Relaxed surfaces of TiO2 (I41/amd)

Miller indices refer to the conventional cell with roughly a = 3.8 Å, c = 9.6 Å. A slab's termination, or an adsorbate's site, needn't be the most stable one. Unless it was free, the lattice is the bulk crystal's, which may come from another functional.

A (101) slab with OH added as an adsorbate (1 H, 25 O and 12 Ti atoms, net moment 1 μB), relaxed in r2SCAN with the first 24 atoms held:
38
Lattice="1.889 5.15 0 -7.5562 0 0 0 0 24.0654" pbc="T T F"
O -5.667 2.224 6.128
O -1.889 2.224 6.128
O -3.778 4.325 6.801
O 0 4.325 6.801
Ti -5.667 3.814 7.026
Ti -1.889 3.814 7.026
O -3.778 0.638 7.517
O 0 0.638 7.517
Ti -5.667 1.032 7.519
Ti -1.889 1.032 7.519
O -5.667 2.845 8.513
O -1.889 2.845 8.513
O -5.667 0.594 9.574
O -1.889 0.594 9.574
Ti -5.667 2.336 10.485
Ti -1.889 2.336 10.485
O -3.778 2.741 10.525
O 0 2.741 10.525
O -5.667 4.244 11.041
O -1.889 4.244 11.041
Ti -3.778 4.649 11.08
Ti 0 4.649 11.08
O -5.667 1.241 11.992
O -1.889 1.241 11.992
O -0.005 4.174 13.026
O -3.776 4.087 13.063
Ti -5.655 0.884 14.046
Ti -1.897 0.859 14.02
O 0.004 1.221 14.019
O -3.776 1.245 14.069
Ti -0.003 3.221 14.527
O -5.689 2.724 14.72
O -1.861 2.716 14.712
Ti -3.771 3.065 15.115
O -0.009 4.812 15.417
O -3.754 4.871 15.444
O -3.775 2.37 16.759
H -3.833 1.444 17.017

A (101) slab (24 O and 12 Ti atoms), relaxed in r2SCAN with the first 24 atoms held:
36
Lattice="1.889 5.15 0 -7.5562 0 0 0 0 24.0654" pbc="T T F"
O -5.667 2.224 6.128
O -1.889 2.224 6.128
O -3.778 4.325 6.801
O 0 4.325 6.801
Ti -5.667 3.814 7.026
Ti -1.889 3.814 7.026
O -3.778 0.638 7.517
O 0 0.638 7.517
Ti -5.667 1.032 7.519
Ti -1.889 1.032 7.519
O -5.667 2.845 8.513
O -1.889 2.845 8.513
O -5.667 0.594 9.574
O -1.889 0.594 9.574
Ti -5.667 2.336 10.485
Ti -1.889 2.336 10.485
O -3.778 2.741 10.525
O 0 2.741 10.525
O -5.667 4.244 11.041
O -1.889 4.244 11.041
Ti -3.778 4.649 11.08
Ti 0 4.649 11.08
O -5.667 1.241 11.992
O -1.889 1.241 11.992
O -3.78 4.138 13.053
O -0.001 4.138 13.053
Ti -5.669 0.805 14.049
Ti -1.891 0.804 14.047
O -3.78 1.199 14.046
O -0.002 1.198 14.048
Ti -3.781 3.172 14.54
Ti -0.003 3.172 14.541
O -5.67 2.661 14.767
O -1.891 2.661 14.766
O -3.781 4.763 15.439
O -0.004 4.763 15.439

A (101) slab with OH added as an adsorbate (1 H, 25 O and 12 Ti atoms, net moment 1 μB), relaxed in HSE06+D4 with the first 24 atoms held:
38
Lattice="1.889 5.15 0 -7.5562 0 0 0 0 24.0654" pbc="T T F"
O -5.667 2.224 6.128
O -1.889 2.224 6.128
O -3.778 4.325 6.801
O 0 4.325 6.801
Ti -5.667 3.814 7.026
Ti -1.889 3.814 7.026
O -3.778 0.638 7.517
O 0 0.638 7.517
Ti -5.667 1.032 7.519
Ti -1.889 1.032 7.519
O -5.667 2.845 8.513
O -1.889 2.845 8.513
O -5.667 0.594 9.574
O -1.889 0.594 9.574
Ti -5.667 2.336 10.485
Ti -1.889 2.336 10.485
O -3.778 2.741 10.525
O 0 2.741 10.525
O -5.667 4.244 11.041
O -1.889 4.244 11.041
Ti -3.778 4.649 11.08
Ti 0 4.649 11.08
O -5.667 1.241 11.992
O -1.889 1.241 11.992
O -3.776 4.087 13.033
O -0.006 4.19 13.006
Ti -5.659 0.923 14.03
Ti -1.896 0.881 14
O 0.001 1.255 13.999
O -3.775 1.279 14.065
Ti -0.009 3.236 14.493
O -5.695 2.731 14.701
O -1.859 2.723 14.687
Ti -3.767 3.069 15.087
O -0.008 4.824 15.37
O -3.763 4.878 15.376
O -3.774 2.422 16.737
H -3.831 1.509 17.029
